Relaxed surfaces of AlTi4N3 (P63/mmc)

Miller indices refer to the conventional cell with roughly a = 3.0 Å, c = 23.4 Å. A slab's termination, or an adsorbate's site, needn't be the most stable one. Unless it was free, the lattice is the bulk crystal's, which may come from another functional.

A (10-11) slab (8 Al, 24 N and 32 Ti atoms), relaxed in r2SCAN with the first 38 atoms held:
64
Lattice="2.9799 0 0 1.4899 23.5468 0 0 0 29.4177" pbc="T T F"
N 2.98 8.43 11.569
Ti 2.98 12.131 11.977
N 1.49 20.156 11.997
Ti 1.49 7.192 12.298
Ti 2.98 0.311 12.405
Al 2.98 16.694 12.48
N 1.49 10.784 12.694
Al 2.98 4.873 12.908
Ti 2.98 21.256 12.983
Ti 1.49 14.375 13.09
N 1.49 1.411 13.391
Ti 2.98 9.436 13.411
Ti 1.49 18.824 13.581
N 2.98 13.137 13.819
N 1.49 22.416 13.976
N 1.49 8.147 14.134
Ti 2.98 2.46 14.372
Ti 1.49 11.848 14.542
N 2.98 19.874 14.562
Ti 2.98 6.909 14.863
Ti 1.49 0.028 14.97
Al 1.49 16.411 15.045
N 2.98 10.501 15.259
Al 1.49 4.59 15.473
Ti 1.49 20.973 15.548
Ti 2.98 14.092 15.655
N 2.98 1.128 15.956
Ti 1.49 9.153 15.976
Ti 2.98 18.541 16.146
N 1.49 12.854 16.384
N 2.98 22.133 16.542
N 2.98 7.864 16.699
Ti 1.49 2.177 16.938
Ti 2.98 11.566 17.107
N 1.49 19.591 17.127
Ti 1.49 6.627 17.428
Ti 1.49 23.292 17.535
N 1.49 10.218 17.824
Al 2.98 17.237 7.584
Ti 1.49 14.876 8.121
N 2.98 13.614 8.628
Ti 1.49 19.425 8.619
N 2.98 20.545 9.394
Ti 1.49 12.401 9.51
Al 1.49 16.971 9.982
N 2.98 11.021 10.112
Ti 2.98 14.665 10.53
Ti 1.49 21.544 10.519
Ti 1.49 9.81 10.964
Ti 2.98 19.104 11.013
N 1.49 13.406 11.256
N 2.98 22.785 11.372
Al 2.98 4.306 18.025
Ti 2.98 20.803 18.013
Ti 2.98 8.864 18.44
N 1.49 0.833 18.515
N 1.49 21.792 19.103
N 1.49 7.666 19.33
Ti 2.98 1.903 19.529
Ti 2.98 6.415 19.859
Ti 2.98 22.995 19.978
Al 1.49 4.124 20.522
N 2.98 0.422 21.128
Ti 1.49 1.491 21.848

A (20-21) slab (16 Al, 48 N and 64 Ti atoms), relaxed in r2SCAN with the first 76 atoms held:
128
Lattice="2.9799 0 0 1.4899 46.881 0 0 0 29.5161" pbc="T T F"
Ti 2.98 33.606 11.559
Ti 1.49 21.874 11.774
N 2.98 37.324 11.764
N 1.49 25.591 11.979
N 2.98 11.401 12.058
N 2.98 44.091 12.137
Ti 1.49 0.928 12.342
Ti 2.98 15.008 12.257
N 1.49 32.359 12.352
Ti 2.98 19.478 12.503
Al 1.49 5.511 12.595
Ti 1.49 36.077 12.557
N 2.98 23.085 12.702
Ti 1.49 10.094 12.848
Al 1.49 40.66 12.81
Ti 2.98 26.693 12.901
N 1.49 13.812 13.053
Ti 2.98 31.163 13.148
Ti 1.49 45.243 13.062
N 2.98 2.08 13.267
N 2.98 34.77 13.347
N 1.49 20.579 13.426
Ti 2.98 38.378 13.545
N 2.98 8.847 13.64
Ti 1.49 24.297 13.631
Ti 2.98 12.565 13.845
Ti 2.98 42.847 13.792
Al 1.49 28.88 13.883
N 2.98 46.455 13.991
Al 2.98 17.148 14.098
Ti 1.49 33.464 14.136
Ti 1.49 3.181 14.19
N 1.49 37.182 14.341
Ti 1.49 7.651 14.436
Ti 2.98 21.732 14.351
N 1.49 11.259 14.635
N 2.98 25.449 14.556
N 1.49 43.949 14.714
Ti 1.49 14.866 14.834
Ti 2.98 0.786 14.919
N 2.98 32.217 14.929
Ti 1.49 19.336 15.08
Ti 2.98 35.935 15.134
Al 2.98 5.369 15.172
N 1.49 22.943 15.279
Ti 2.98 9.952 15.424
Al 2.98 40.518 15.386
Ti 1.49 26.551 15.478
N 2.98 13.67 15.629
Ti 2.98 45.101 15.639
Ti 1.49 31.021 15.724
N 1.49 1.938 15.844
N 1.49 34.628 15.923
N 2.98 20.437 16.002
Ti 1.49 38.236 16.122
N 1.49 8.705 16.217
Ti 2.98 24.155 16.207
Ti 1.49 12.423 16.422
Ti 1.49 42.705 16.369
Al 2.98 28.738 16.46
N 1.49 46.313 16.567
Al 1.49 17.006 16.675
Ti 2.98 33.322 16.713
Ti 2.98 3.039 16.766
Ti 1.49 21.589 16.927
N 2.98 37.039 16.918
Ti 2.98 7.509 17.013
N 1.49 25.307 17.132
N 2.98 11.117 17.212
N 2.98 43.807 17.291
Ti 2.98 14.724 17.41
Ti 1.49 0.644 17.496
N 1.49 32.075 17.505
Al 1.49 5.227 17.748
Ti 1.49 35.793 17.71
N 2.98 22.801 17.856
Ti 2.98 19.897 7.565
Al 1.49 40.931 7.889
N 1.49 21.006 8.224
Ti 2.98 38.601 8.552
Ti 2.98 43.174 8.805
Al 2.98 17.341 9.032
N 1.49 37.37 9.133
Ti 2.98 22.042 9.319
N 1.49 44.335 9.517
Ti 1.49 15.088 9.82
Ti 1.49 19.615 9.9
N 1.49 23.288 10.133
Ti 2.98 36.198 10.08
Al 2.98 40.798 10.296
N 2.98 13.867 10.415
Ti 2.98 45.394 10.586
N 1.49 34.833 10.718
N 2.98 20.737 10.855
Ti 1.49 38.526 10.966
Ti 2.98 24.348 11.161
Ti 1.49 42.984 11.212
Ti 1.49 12.718 11.367
N 1.49 46.681 11.371
Al 1.49 17.293 11.535
Al 2.98 29.018 11.467
Ti 1.49 9.809 17.974
Ti 2.98 26.424 18.061
Ti 1.49 45.07 18.115
N 1.49 13.575 18.265
Ti 2.98 30.88 18.31
N 2.98 1.782 18.414
N 2.98 34.568 18.555
Ti 1.49 24.036 18.683
N 2.98 8.584 18.781
Ti 2.98 12.2 18.888
Al 1.49 28.604 19.072
N 2.98 46.122 19.15
Ti 1.49 33.208 19.186
Ti 1.49 2.899 19.348
Ti 1.49 7.368 19.587
N 1.49 11.023 19.788
N 2.98 25.092 19.769
Ti 2.98 0.498 19.966
N 2.98 32.03 20.145
Al 2.98 5.086 20.348
Ti 2.98 9.69 20.46
Ti 1.49 26.202 20.457
Ti 1.49 30.852 20.709
N 1.49 1.555 21.051
N 1.49 8.522 21.425
Ti 2.98 2.668 21.732
Ti 2.98 7.342 21.982
